Relaxed point defects in TeO2 (P43212)

Each is one defect in a periodic cell, named by the atoms that it adds and removes. Nearby atoms may have rearranged, and its site needn't be the most stable one. Unless it was free, the lattice is the bulk crystal's, which may come from another functional.

One O vacancy (O31Te16, charge +2), loosely relaxed in r2SCAN+rVV10:
47
Lattice="-9.575 0 0 0 -9.575 0 -4.7875 -4.7875 7.6302" pbc="T T T"
O -5.904 -7.772 0.535
O -1.057 -7.822 0.509
Te -4.881 -4.999 0.477
O -1.169 -3.056 0.492
O -5.854 -3.218 0.582
O -8.278 -9.004 1.417
O -3.461 -8.992 1.356
O -8.334 -4.124 1.425
O -3.552 -4.279 1.589
Te -7.191 -7.381 1.867
Te -2.235 -7.327 1.899
Te -7.042 -2.511 1.93
Te -2.259 -2.488 1.912
O -5.433 -5.85 2.295
O -10.276 -10.775 2.376
O -5.459 -10.781 2.366
O -10.273 -6.008 2.392
O -11.291 -8.416 3.348
O -6.459 -8.296 3.339
O -11.27 -3.58 3.351
O -6.448 -3.586 3.371
Te -9.692 -9.711 3.831
Te -4.872 -9.694 3.799
Te -9.71 -4.893 3.811
Te -4.791 -4.78 3.825
O -8.442 -11.355 4.223
O -3.648 -6.472 4.249
O -3.608 -11.294 4.294
O -8.47 -6.595 4.294
O -6.053 -10.22 5.172
O -10.837 -5.453 5.221
O -6.015 -5.475 5.174
O -10.79 -10.224 5.273
Te -7.171 -6.983 5.585
Te -12.051 -11.831 5.722
Te -7.34 -11.768 5.719
Te -12.105 -7.059 5.682
O -4.124 -13.165 6.191
O -8.931 -13.09 6.228
O -4.175 -8.308 6.19
O -7.956 -10.507 7.004
O -7.948 -6.078 7.038
O -12.606 -10.725 7.148
O -12.62 -5.965 7.132
Te -14.248 -14.269 7.611
Te -9.453 -14.25 7.617
Te -14.254 -9.44 7.629

One O vacancy (O31Te16, charge +1, atomic moments summing to 0.7 μB), loosely relaxed in r2SCAN+rVV10:
47
Lattice="-9.575 0 0 0 -9.575 0 -4.7875 -4.7875 7.6302" pbc="T T T"
Te -4.689 -9.466 0.009
Te -9.448 -9.447 0.02
Te -9.458 -4.679 0.007
Te -4.625 -4.614 0.002
O -5.919 -7.829 0.507
O -1.103 -7.806 0.502
O -1.175 -3.07 0.498
O -5.921 -3.05 0.513
O -3.483 -8.983 1.375
O -8.303 -8.935 1.438
O -8.328 -4.128 1.415
O -3.56 -4.18 1.519
Te -7.07 -7.283 1.897
Te -2.273 -7.311 1.898
Te -7.074 -2.503 1.917
Te -2.27 -2.492 1.914
O -10.223 -10.797 2.374
O -5.478 -10.781 2.401
O -10.296 -5.986 2.397
O -5.447 -5.998 2.361
O -11.26 -8.416 3.318
O -6.484 -3.629 3.33
O -6.489 -8.326 3.371
O -11.279 -3.576 3.359
Te -9.681 -9.699 3.81
Te -4.89 -9.692 3.826
Te -9.726 -4.892 3.825
Te -4.87 -4.892 3.758
O -8.421 -11.342 4.287
O -3.626 -11.297 4.309
O -8.51 -6.6 4.339
O -3.647 -6.525 4.285
O -10.797 -10.226 5.236
O -6.044 -10.237 5.222
O -6.048 -5.503 5.201
O -10.861 -5.438 5.233
Te -7.204 -7.009 5.62
Te -12.076 -11.854 5.731
Te -7.29 -11.859 5.71
Te -12.107 -7.068 5.718
O -8.899 -13.154 6.221
O -4.119 -13.131 6.218
O -4.176 -8.32 6.208
O -12.607 -10.717 7.141
O -7.834 -10.711 7.121
O -7.946 -6.104 7.09
O -12.634 -5.956 7.148

One Te vacancy (O32Te15, charge -4), loosely relaxed in r2SCAN+rVV10:
47
Lattice="-9.575 0 0 0 -9.575 0 -4.7875 -4.7875 7.6302" pbc="T T T"
Te -4.74 -9.463 0.009
O -1.291 -7.743 0.373
O -6.059 -7.999 0.534
O -1.08 -3.02 0.507
O -5.868 -3.032 0.561
O -3.626 -8.905 1.428
O -8.286 -4.162 1.352
O -3.468 -4.129 1.35
Te -2.286 -7.304 1.838
Te -7.116 -2.434 1.849
O -8.31 -9.061 1.865
Te -2.198 -2.454 1.906
Te -7.275 -7.54 1.965
O -5.455 -5.979 2.343
O -5.539 -10.658 2.373
O -10.196 -6.017 2.396
O -10.185 -10.966 2.544
O -11.253 -8.464 3.203
O -11.332 -3.694 3.292
O -6.49 -3.522 3.278
O -6.372 -8.249 3.534
Te -4.839 -9.634 3.813
Te -9.677 -4.895 3.813
Te -4.905 -4.873 3.764
Te -9.654 -9.698 3.862
O -3.452 -11.164 4.094
O -8.474 -6.549 4.334
O -8.301 -11.281 4.35
O -3.668 -6.47 4.423
O -6.17 -5.405 5.085
O -10.797 -5.413 5.233
O -5.861 -10.333 5.254
O -10.759 -10.25 5.285
Te -12.32 -12.066 5.665
Te -7.236 -6.99 5.721
O -4.267 -13.099 5.764
Te -7.213 -11.908 5.781
Te -12.083 -7.079 5.789
O -4.112 -8.415 6.202
O -8.945 -13.074 6.279
O -8.912 -8.258 6.279
O -12.777 -10.848 7.095
O -7.811 -10.655 7.065
O -7.801 -5.87 7.119
O -12.522 -6.082 7.253
Te -14.246 -9.533 7.617
Te -9.448 -9.453 7.629

One Te vacancy (O32Te15, charge -3, atomic moments summing to 0.8 μB), loosely relaxed in r2SCAN+rVV10:
47
Lattice="-9.575 0 0 0 -9.575 0 -4.7875 -4.7875 7.6302" pbc="T T T"
Te -4.757 -9.448 0.024
O -1.297 -7.726 0.321
O -1.103 -3.066 0.49
O -6.194 -8.091 0.646
O -5.837 -3.027 0.554
O -8.247 -4.192 1.319
O -3.488 -4.154 1.335
O -3.641 -8.875 1.436
Te -2.261 -7.3 1.814
Te -7.103 -2.458 1.837
Te -2.223 -2.488 1.876
Te -7.204 -7.41 2.115
O -8.437 -9.037 2.22
O -10.166 -10.995 2.446
O -5.552 -10.647 2.377
O -10.193 -6.019 2.395
O -5.599 -6.024 2.399
O -11.189 -8.485 3.168
O -11.346 -3.691 3.295
O -6.493 -3.52 3.299
O -6.362 -8.244 3.618
Te -9.632 -9.73 3.727
Te -4.818 -9.655 3.818
Te -9.69 -4.886 3.809
Te -4.913 -4.87 3.807
O -3.437 -11.182 4.06
O -8.254 -11.183 4.288
O -8.408 -6.514 4.311
O -3.669 -6.458 4.418
O -10.699 -10.299 5.194
O -10.775 -5.427 5.24
O -6.137 -5.375 5.157
O -5.818 -10.373 5.272
Te -12.295 -12.079 5.618
Te -7.215 -6.966 5.747
O -4.228 -3.591 5.665
Te -7.231 -11.876 5.772
Te -12.098 -7.076 5.802
O -4.122 -8.42 6.189
O -8.918 -8.258 6.216
O -9.005 -12.992 6.327
O -12.769 -10.861 7.028
O -7.796 -10.618 7.049
O -7.832 -5.849 7.125
O -12.537 -6.086 7.272
Te -14.237 -9.556 7.599
Te -9.447 -9.439 7.576

One interstitial O atom (O33Te16, charge -2), loosely relaxed in r2SCAN+rVV10:
49
Lattice="-9.575 0 0 0 -9.575 0 -4.7875 -4.7875 7.6302" pbc="T T T"
O -6.082 -7.779 0.181
O -1.343 -7.802 0.372
O -6.02 -3.057 0.436
O -1.164 -2.988 0.459
O -3.537 -4.044 1.276
O -3.739 -8.754 1.43
O -8.573 -8.655 1.366
O -8.409 -4.056 1.369
O -5.249 -5.933 1.843
Te -6.877 -7.258 1.867
Te -2.3 -7.213 1.892
Te -7.035 -2.522 1.929
Te -2.342 -2.491 1.855
O -10.204 -10.83 2.377
O -10.228 -6.028 2.412
O -6.436 -9.002 2.545
O -5.249 -1.636 2.516
O -11.29 -8.435 3.207
O -6.681 -3.84 3.247
O -11.38 -3.646 3.249
Te -9.652 -9.651 3.728
Te -4.906 -9.728 3.678
Te -5.095 -5.181 3.733
O -6.046 -6.879 3.826
Te -9.714 -4.825 3.798
O -8.374 -11.295 4.243
O -3.569 -11.177 4.336
O -3.485 -6.497 4.254
O -8.501 -6.325 4.446
O -6.06 -10.136 5.132
O -10.741 -10.204 5.162
O -10.848 -5.307 5.248
O -6.089 -5.176 5.526
Te -12.072 -11.813 5.737
Te -7.252 -11.813 5.673
Te -12.029 -6.99 5.747
Te -7.242 -6.866 5.763
O -8.855 -13.131 6.153
O -4.149 -12.979 6.213
O -8.929 -8.231 6.153
O -4.124 -8.214 6.187
O -7.832 -10.68 7.056
O -12.59 -10.585 7.087
O -12.624 -5.851 7.122
O -7.925 -5.89 7.292
Te -9.478 -9.416 7.508
Te -9.518 -14.187 7.581
Te -14.325 -14.147 7.579
Te -14.254 -9.384 7.553

One interstitial O atom (O33Te16, charge -1, atomic moments summing to 0.9 μB), loosely relaxed in r2SCAN+rVV10:
49
Lattice="-9.575 0 0 0 -9.575 0 -4.7875 -4.7875 7.6302" pbc="T T T"
Te -4.644 -4.585 0.008
O -6.087 -7.925 0.272
O -1.378 -7.814 0.372
O -1.088 -2.918 0.445
O -5.973 -3.08 0.479
O -8.604 -8.633 1.304
O -3.416 -3.99 1.293
O -3.741 -8.843 1.445
O -8.386 -4.085 1.371
O -5.297 -5.669 1.553
Te -7.042 -7.374 1.832
Te -2.321 -7.258 1.918
Te -7.071 -2.535 1.942
Te -2.242 -2.41 1.865
O -10.155 -10.79 2.401
O -10.27 -6.028 2.4
O -5.331 -1.611 2.557
O -6.672 -9.01 2.776
O -11.299 -8.446 3.255
O -6.703 -3.828 3.285
O -11.31 -3.571 3.272
O -5.898 -6.81 3.531
Te -5 -9.704 3.717
Te -5.073 -5.099 3.674
Te -9.644 -9.648 3.805
Te -9.704 -4.838 3.776
O -8.399 -11.3 4.276
O -3.541 -11.098 4.32
O -3.475 -6.424 4.267
O -8.446 -6.389 4.366
O -6.072 -10.178 5.222
O -10.799 -5.331 5.243
O -10.715 -10.199 5.262
O -6.016 -5.229 5.434
Te -12.086 -11.794 5.716
Te -7.309 -11.832 5.727
Te -12.036 -6.976 5.735
Te -7.217 -6.903 5.705
O -4.187 -12.999 6.137
O -8.888 -13.154 6.167
O -8.865 -8.256 6.194
O -4.105 -8.248 6.158
O -7.96 -10.735 7.131
O -12.616 -10.649 7.128
O -12.631 -5.842 7.127
O -7.828 -5.904 7.213
Te -4.766 -14.167 7.505
Te -9.497 -14.255 7.578
Te -14.254 -9.375 7.554

One interstitial Te atom (O32Te17, charge +6), loosely relaxed in r2SCAN+rVV10:
49
Lattice="-9.575 0 0 0 -9.575 0 -4.7875 -4.7875 7.6302" pbc="T T T"
O -1.023 -3.096 0.618
O -6.615 -7.214 0.722
O -6.11 -3.444 0.737
O -0.816 -7.925 0.779
Te -6.698 -5.258 0.799
O -8.078 -9.367 1.331
O -3.579 -8.89 1.34
O -8.372 -4.602 1.39
O -3.369 -4.286 1.385
Te -2.221 -7.355 1.912
Te -2.262 -2.49 1.974
Te -7.157 -2.201 2.213
Te -7.77 -7.726 2.273
O -10.256 -10.872 2.406
O -5.532 -10.763 2.362
O -5.851 -5.748 2.485
O -10.356 -6.064 2.55
O -11.452 -8.537 3.417
O -6.551 -8.432 3.499
O -11.404 -3.569 3.5
O -6.538 -3.437 3.54
Te -9.814 -9.653 3.777
Te -4.813 -9.646 3.818
Te -4.805 -4.778 3.819
Te -9.748 -4.883 3.862
O -8.101 -11.189 4.095
O -3.676 -6.447 4.137
O -3.457 -11.233 4.167
O -8.34 -6.399 4.345
O -5.792 -10.434 5.233
O -10.513 -10.462 5.287
O -10.818 -5.505 5.299
O -5.918 -5.322 5.261
Te -7.08 -12.054 5.508
Te -11.996 -11.959 5.569
Te -12.148 -7.054 5.593
Te -7.118 -6.953 5.65
O -8.9 -13.054 6.1
O -8.766 -8.339 6.081
O -4.398 -8.293 6.078
O -4.094 -13.07 6.209
O -12.505 -10.354 6.782
O -7.549 -10.815 7.014
O -12.691 -6.015 7.037
O -7.813 -5.915 7.12
Te -8.924 -9.603 7.407
Te -4.963 -9.464 7.436
Te -14.23 -4.784 7.515
Te -9.309 -4.722 7.483

One interstitial Te atom (O32Te17, charge +4), loosely relaxed in r2SCAN+rVV10:
49
Lattice="-9.575 0 0 0 -9.575 0 -4.7875 -4.7875 7.6302" pbc="T T T"
O -1.297 -7.859 0.402
O -1.312 -3.022 0.383
O -6.059 -7.895 0.487
O -6.354 -3.006 0.543
Te -6.893 -4.697 1.289
O -3.616 -4.161 1.304
O -8.701 -4.044 1.324
O -8.518 -8.991 1.444
O -3.623 -8.943 1.449
Te -2.327 -7.335 1.905
Te -2.349 -2.568 1.928
Te -7.193 -7.628 1.973
Te -7.152 -1.873 2.29
O -10.238 -11.021 2.505
O -10.227 -6.26 2.472
O -5.318 -11.033 2.612
O -5.473 -6.153 2.696
O -6.747 -3.684 2.978
O -6.59 -8.835 3.271
O -11.436 -8.577 3.309
O -11.459 -3.845 3.252
Te -9.827 -9.641 3.73
Te -9.766 -4.962 3.776
Te -4.698 -9.688 3.898
Te -4.631 -5.02 3.908
O -8.018 -11.299 4.184
O -8.233 -6.38 4.206
O -3.379 -11.199 4.268
O -3.438 -6.491 4.312
O -5.725 -10.351 5.338
O -10.589 -10.303 5.326
O -10.694 -5.529 5.328
O -5.807 -5.333 5.369
Te -7.113 -12.028 5.733
Te -7.199 -6.949 5.667
Te -12.042 -11.84 5.809
Te -12.026 -7.063 5.869
O -8.844 -8.186 6.12
O -4.263 -8.231 6.149
O -4.15 -12.991 6.248
O -8.863 -12.91 6.274
O -7.583 -10.642 6.978
O -7.757 -5.773 7.042
O -12.692 -10.54 7.054
O -12.647 -5.804 7.109
Te -9.147 -9.572 7.326
Te -5.018 -9.423 7.409
Te -4.764 -14.278 7.505
Te -9.398 -14.234 7.556

One interstitial Te atom (O32Te17, charge +5, atomic moments summing to 0.9 μB), loosely relaxed in r2SCAN+rVV10:
49
Lattice="-9.575 0 0 0 -9.575 0 -4.7875 -4.7875 7.6302" pbc="T T T"
O -0.971 -3.019 0.632
O -6.574 -7.313 0.714
Te -6.667 -5.242 0.703
O -0.829 -7.948 0.772
O -6.09 -3.287 0.784
O -8.35 -4.548 1.321
O -8.139 -9.379 1.355
O -3.574 -8.898 1.355
O -3.298 -4.275 1.381
Te -2.206 -7.363 1.934
Te -2.244 -2.48 1.98
Te -7.11 -2.217 2.101
Te -7.73 -7.719 2.224
O -5.517 -10.725 2.316
O -10.272 -10.863 2.478
O -10.32 -6.054 2.516
O -5.879 -5.735 2.475
O -11.428 -8.508 3.439
O -6.544 -8.444 3.484
O -11.388 -3.606 3.462
O -6.531 -3.385 3.513
Te -4.822 -9.658 3.802
Te -9.748 -4.866 3.844
Te -4.832 -4.77 3.787
Te -9.785 -9.685 3.864
O -3.513 -11.311 4.13
O -3.686 -6.442 4.147
O -8.2 -11.19 4.222
O -8.333 -6.387 4.34
O -5.811 -10.429 5.208
O -5.932 -5.28 5.246
O -10.808 -5.508 5.279
O -10.649 -10.367 5.362
Te -7.091 -12.063 5.494
Te -12.089 -11.982 5.596
Te -12.153 -7.049 5.593
Te -7.102 -6.935 5.63
O -8.911 -13.04 6.146
O -8.638 -8.363 6.076
O -4.358 -8.286 6.101
O -4.132 -13.111 6.21
O -12.755 -10.563 6.805
O -12.677 -5.989 7.037
O -7.437 -10.869 7.069
O -7.804 -5.907 7.11
Te -8.813 -9.637 7.4
Te -4.976 -9.44 7.449
Te -14.26 -4.807 7.536
Te -9.31 -4.728 7.497

One interstitial Te atom (O32Te17, charge +3, atomic moments summing to 0.7 μB), loosely relaxed in r2SCAN+rVV10:
49
Lattice="-9.575 0 0 0 -9.575 0 -4.7875 -4.7875 7.6302" pbc="T T T"
O -1.297 -2.99 0.418
O -6.14 -2.806 0.387
O -1.185 -7.871 0.456
O -6.146 -7.95 0.635
O -8.554 -3.895 1.239
O -8.543 -9.208 1.421
O -3.584 -8.902 1.432
O -3.591 -4.165 1.351
Te -6.852 -5.027 1.507
Te -2.273 -7.342 1.914
Te -7.001 -1.999 1.871
Te -7.383 -7.807 2.038
Te -2.355 -2.533 1.958
O -10.179 -6.158 2.441
O -10.301 -11.006 2.5
O -5.261 -10.948 2.46
O -5.452 -6.032 2.728
O -6.638 -3.629 2.922
O -11.358 -8.522 3.323
O -11.431 -3.805 3.281
O -6.607 -8.816 3.417
Te -9.772 -9.739 3.782
Te -9.753 -4.915 3.794
Te -4.755 -9.716 3.884
Te -4.55 -4.918 3.955
O -8.235 -11.277 4.212
O -8.204 -6.319 4.217
O -3.433 -11.283 4.263
O -3.435 -6.455 4.295
O -5.759 -10.448 5.3
O -10.704 -10.27 5.332
O -10.691 -5.552 5.322
O -5.782 -5.325 5.352
Te -7.239 -11.945 5.642
Te -7.213 -6.952 5.677
Te -12.065 -11.839 5.821
Te -11.999 -7.094 5.851
O -4.283 -8.252 6.101
O -8.824 -8.172 6.13
O -4.139 -13.066 6.264
O -8.994 -12.866 6.321
O -7.624 -10.632 7.005
O -7.769 -5.735 7.021
O -12.728 -10.609 7.091
O -12.709 -5.875 7.075
Te -9.182 -9.519 7.387
Te -4.945 -9.36 7.474
Te -4.873 -4.754 7.46
Te -9.407 -14.218 7.579

O in place of one Te atom (O33Te15, charge +2, atomic moments summing to 1.7 μB), loosely relaxed in r2SCAN+rVV10:
48
Lattice="-9.575 0 0 0 -9.575 0 -4.7875 -4.7875 7.6302" pbc="T T T"
Te -4.659 -9.431 0.021
O -0.15 -8.92 0.238
O -5.784 -3.073 0.228
O -1.147 -7.699 0.425
O -1.009 -2.948 0.473
O -6.188 -8.099 0.637
O -3.488 -4.077 1.078
O -8.205 -4.095 1.238
O -3.495 -8.851 1.422
Te -7.016 -2.488 1.54
Te -2.182 -2.437 1.853
Te -2.217 -7.299 2.017
Te -7.075 -7.33 2.103
O -5.649 -10.607 2.235
O -5.512 -5.937 2.212
O -10.253 -10.828 2.446
O -10.203 -6.019 2.411
O -8.432 -8.933 2.752
O -6.358 -3.475 3.082
O -11.352 -3.658 3.266
O -11.131 -8.437 3.4
O -6.086 -8.091 3.542
Te -4.903 -4.822 3.606
Te -4.917 -9.756 3.795
Te -9.711 -4.863 3.831
Te -9.661 -9.729 3.87
O -8.315 -6.413 4.236
O -3.845 -11.576 4.319
O -8.514 -11.252 4.294
O -3.58 -6.372 4.36
O -11.01 -10.36 5.144
O -6.041 -5.315 5.06
O -6.101 -10.274 5.169
O -10.751 -5.456 5.294
Te -12.106 -11.874 5.633
O -9.07 -8.77 5.597
Te -7.101 -6.854 5.62
Te -7.33 -11.875 5.651
Te -12.063 -7.083 5.755
O -4.177 -8.376 6.074
O -9.054 -12.958 6.282
O -4.498 -13.6 6.714
O -12.803 -10.87 7.046
O -7.789 -5.849 7.046
O -7.735 -10.756 7.112
Te -9.426 -9.594 7.435
O -12.498 -6.207 7.414
Te -14.295 -9.409 7.556

O in place of one Te atom (O33Te15, charge -2), loosely relaxed in r2SCAN+rVV10:
48
Lattice="-9.575 0 0 0 -9.575 0 -4.7875 -4.7875 7.6302" pbc="T T T"
Te -4.667 -4.669 0.026
O -1.203 -7.589 0.305
O -5.874 -3.052 0.529
O -1.152 -3.048 0.482
O -6.155 -8.057 0.577
O -3.583 -8.845 1.34
O -3.495 -4.185 1.426
O -8.326 -4.112 1.366
Te -2.289 -7.278 1.834
Te -7.104 -2.445 1.822
Te -2.211 -2.489 1.926
Te -7.239 -7.519 2.043
O -8.328 -9.124 2.143
O -5.511 -5.961 2.309
O -10.208 -10.891 2.415
O -5.492 -10.69 2.357
O -10.214 -6.022 2.382
O -11.24 -8.455 3.141
O -11.23 -3.649 3.324
O -6.492 -3.526 3.272
O -6.249 -8.24 3.523
Te -9.569 -9.671 3.694
Te -4.953 -4.908 3.746
Te -4.832 -9.7 3.826
Te -9.644 -4.938 3.812
O -3.595 -11.396 4.237
O -8.354 -11.282 4.232
O -8.443 -6.641 4.298
O -3.616 -6.485 4.3
O -6.165 -5.456 5.084
O -10.829 -10.405 5.243
O -5.95 -10.346 5.217
O -10.761 -5.471 5.226
Te -7.297 -11.889 5.687
Te -12.029 -11.829 5.703
Te -12.086 -7.078 5.742
Te -7.244 -7.035 5.741
O -4.489 -13.047 6.132
O -9.063 -13.038 6.238
O -4.159 -8.402 6.163
O -8.899 -8.286 6.301
O -7.833 -10.701 7.046
O -12.689 -10.776 7.141
O -7.83 -5.845 7.078
O -12.551 -6.055 7.181
O -4.747 -13.506 7.339
Te -9.526 -14.268 7.604
Te -14.259 -9.486 7.611

O in place of one Te atom (O33Te15, charge -4), loosely relaxed in r2SCAN+rVV10:
48
Lattice="-9.575 0 0 0 -9.575 0 -4.7875 -4.7875 7.6302" pbc="T T T"
Te -4.756 -9.441 0.021
O -1.413 -7.733 0.328
O -8.325 -8.418 0.435
O -5.859 -3.033 0.538
O -1.142 -3.046 0.515
O -5.699 -7.702 0.593
O -8.312 -4.167 1.308
O -3.513 -4.155 1.329
O -3.558 -9.045 1.429
O -7.72 -9.23 1.543
Te -2.366 -7.346 1.847
Te -7.132 -2.44 1.79
Te -7.068 -7.394 1.898
Te -2.256 -2.491 1.93
O -5.523 -10.728 2.412
O -10.283 -6.031 2.373
O -5.572 -5.94 2.376
O -10.203 -11.006 2.509
O -11.256 -8.473 3.193
O -11.398 -3.727 3.313
O -6.544 -3.54 3.264
O -6.354 -8.273 3.541
Te -4.853 -9.671 3.838
Te -9.751 -4.942 3.813
Te -5.006 -4.809 3.81
Te -9.65 -9.792 3.87
O -3.45 -11.197 4.154
O -8.31 -11.277 4.345
O -8.537 -6.576 4.313
O -3.732 -6.452 4.436
O -6.267 -5.397 5.101
O -10.854 -5.476 5.243
O -10.713 -10.312 5.286
O -5.904 -10.338 5.28
O -4.554 -13.032 5.675
Te -7.315 -7.023 5.695
Te -12.493 -12.167 5.76
Te -7.22 -11.932 5.802
Te -12.166 -7.15 5.759
O -8.924 -13.145 6.233
O -4.245 -8.403 6.172
O -8.953 -8.344 6.19
O -12.8 -10.757 7.013
O -7.866 -10.671 7.055
O -7.953 -5.96 7.115
O -12.59 -6.205 7.263
Te -14.322 -9.524 7.609
Te -9.478 -9.494 7.594

O in place of one Te atom (O33Te15, charge -6), loosely relaxed in r2SCAN+rVV10:
48
Lattice="-9.575 0 0 0 -9.575 0 -4.7875 -4.7875 7.6302" pbc="T T T"
Te -4.669 -9.569 0.025
O -8.132 -8.104 0.001
O -1.351 -7.747 0.367
O -5.896 -3.046 0.545
O -1.14 -3.021 0.603
O -5.67 -8.035 0.839
O -8.341 -4.15 1.309
O -3.418 -9.169 1.409
O -3.53 -4.139 1.353
Te -7.364 -7.818 1.764
Te -7.148 -2.381 1.799
Te -2.374 -7.399 1.855
Te -2.26 -2.446 2.02
O -8.081 -9.506 2.068
O -5.54 -10.691 2.347
O -5.573 -5.852 2.255
O -10.3 -6.032 2.369
O -10.221 -11.018 2.624
O -11.222 -8.448 3.224
O -11.393 -3.753 3.329
O -6.528 -3.49 3.263
O -6.362 -8.284 3.6
Te -5.005 -4.796 3.659
Te -4.853 -9.644 3.81
Te -9.748 -4.964 3.809
O -3.486 -11.161 4.018
Te -9.576 -9.798 3.961
O -8.532 -6.605 4.293
O -8.265 -11.315 4.355
O -3.654 -6.438 4.393
O -6.221 -5.441 4.999
O -5.894 -10.33 5.28
O -10.812 -5.516 5.251
O -10.627 -10.371 5.367
O -4.719 -12.867 5.551
Te -7.23 -7.049 5.605
Te -7.162 -11.937 5.826
Te -12.186 -7.16 5.771
Te -12.607 -12.149 5.858
O -4.384 -8.195 6.218
O -8.933 -13.132 6.312
O -8.927 -8.313 6.271
O -12.816 -10.443 6.765
O -7.8 -5.926 7.021
O -7.832 -10.68 7.074
O -12.53 -6.125 7.25
Te -9.494 -9.495 7.625
Te -4.778 -9.458 7.594

O in place of one Te atom (O33Te15, charge +1, atomic moments summing to 0.9 μB), loosely relaxed in r2SCAN+rVV10:
48
Lattice="-9.575 0 0 0 -9.575 0 -4.7875 -4.7875 7.6302" pbc="T T T"
Te -4.686 -9.408 0.094
O -1.131 -7.693 0.331
O -5.904 -3.07 0.304
O -1.094 -3.019 0.459
O -6.283 -8.182 0.665
O -3.633 -4.08 1.18
O -8.282 -4.129 1.278
O -3.592 -8.821 1.53
Te -7.137 -2.437 1.606
Te -2.179 -2.454 1.882
Te -7.151 -7.39 2.149
O -5.579 -5.954 2.175
O -5.565 -10.697 2.313
Te -2.326 -7.209 2.284
O -10.207 -10.922 2.467
O -10.208 -6.101 2.524
O -8.5 -8.945 2.751
O -6.478 -3.542 3.149
O -11.341 -3.727 3.247
O -11.163 -8.56 3.402
O -6.117 -8.147 3.548
Te -4.998 -4.746 3.495
Te -4.858 -9.781 3.803
Te -9.678 -9.783 3.891
Te -9.677 -4.855 3.852
O -3.279 -6.642 4.001
O -8.232 -6.37 4.244
O -3.732 -11.586 4.262
O -8.44 -11.221 4.318
O -5.833 -5.479 5.058
O -10.935 -10.462 5.177
O -6.013 -10.34 5.207
O -10.693 -5.471 5.304
O -9.101 -8.726 5.624
Te -12.135 -11.958 5.694
Te -7.31 -11.854 5.745
Te -7.064 -6.853 5.666
Te -11.965 -7.14 5.768
O -4.141 -8.375 6.08
O -4.547 -13.093 6.339
O -9.08 -12.891 6.392
O -7.73 -5.767 7.036
O -12.708 -10.798 7.05
O -7.749 -10.641 7.11
O -12.587 -6.087 7.138
Te -9.484 -9.581 7.437
Te -14.273 -9.447 7.535
O -4.877 -13.354 7.6

O in place of one Te atom (O33Te15, charge -1, atomic moments summing to 0.9 μB), loosely relaxed in r2SCAN+rVV10:
48
Lattice="-9.575 0 0 0 -9.575 0 -4.7875 -4.7875 7.6302" pbc="T T T"
Te -4.631 -4.637 0.023
O -1.255 -7.626 0.377
O -5.841 -3.028 0.502
O -1.105 -3.022 0.468
O -6.171 -8.058 0.556
O -8.273 -4.153 1.316
O -3.606 -8.808 1.357
O -3.459 -4.145 1.427
Te -7.092 -2.467 1.798
Te -2.363 -7.247 1.934
Te -2.175 -2.453 1.903
Te -7.184 -7.442 2.028
O -8.398 -8.986 2.076
O -5.387 -5.97 2.267
O -10.174 -10.821 2.356
O -5.509 -10.694 2.351
O -10.264 -6.026 2.414
O -11.269 -8.46 3.174
O -6.457 -3.564 3.228
O -11.191 -3.576 3.331
O -6.274 -8.25 3.508
Te -9.536 -9.597 3.621
Te -4.905 -4.898 3.707
Te -4.845 -9.716 3.821
Te -9.633 -4.936 3.819
O -8.345 -11.253 4.196
O -3.667 -11.458 4.287
O -8.426 -6.614 4.288
O -3.555 -6.503 4.257
O -6.105 -5.466 5.046
O -10.836 -10.378 5.21
O -5.971 -10.327 5.223
O -10.751 -5.444 5.243
Te -11.956 -11.803 5.641
Te -7.321 -11.856 5.663
Te -12.05 -7.086 5.742
Te -7.226 -7.015 5.732
O -4.131 -8.43 6.127
O -9.089 -12.994 6.223
O -8.855 -8.277 6.286
O -4.626 -13.39 6.474
O -12.784 -10.903 7.095
O -7.807 -10.708 7.074
O -7.79 -5.789 7.051
O -12.573 -6.077 7.172
Te -9.512 -14.242 7.593
O -5.046 -13.709 7.595
Te -14.257 -9.485 7.585

O in place of one Te atom (O33Te15, charge -3, atomic moments summing to 0.9 μB), loosely relaxed in r2SCAN+rVV10:
48
Lattice="-9.575 0 0 0 -9.575 0 -4.7875 -4.7875 7.6302" pbc="T T T"
Te -4.74 -9.475 0.001
O -1.367 -7.677 0.345
O -5.983 -7.891 0.527
O -1.053 -3.045 0.525
O -8.826 -8.903 0.637
O -5.794 -3.027 0.59
O -8.216 -4.245 1.278
O -3.439 -4.177 1.3
O -3.615 -8.943 1.417
O -8.123 -9.166 1.766
Te -2.339 -7.291 1.846
Te -7.11 -2.482 1.825
Te -2.234 -2.489 1.875
Te -7.039 -7.266 1.977
O -5.591 -10.642 2.36
O -10.259 -5.996 2.377
O -5.581 -6.014 2.372
O -10.227 -10.977 2.517
O -11.248 -8.445 3.189
O -11.407 -3.684 3.32
O -6.481 -3.524 3.311
O -6.456 -8.261 3.524
Te -4.883 -9.635 3.8
Te -9.73 -4.896 3.807
Te -9.695 -9.771 3.872
Te -4.895 -4.794 3.892
O -3.479 -11.149 4.06
O -8.353 -11.301 4.328
O -8.459 -6.505 4.29
O -3.689 -6.435 4.472
O -6.181 -5.394 5.14
O -5.908 -10.336 5.228
O -10.807 -5.455 5.242
O -10.803 -10.327 5.272
Te -12.34 -12.074 5.587
O -4.346 -3.574 5.561
Te -7.276 -7.004 5.699
Te -7.252 -11.919 5.766
Te -12.094 -7.136 5.78
O -8.948 -13.108 6.249
O -4.147 -8.432 6.175
O -8.963 -8.296 6.194
O -12.844 -10.904 6.996
O -7.863 -10.651 7.015
O -7.872 -5.926 7.119
O -12.481 -6.177 7.287
Te -14.272 -9.55 7.597
Te -9.453 -9.461 7.595
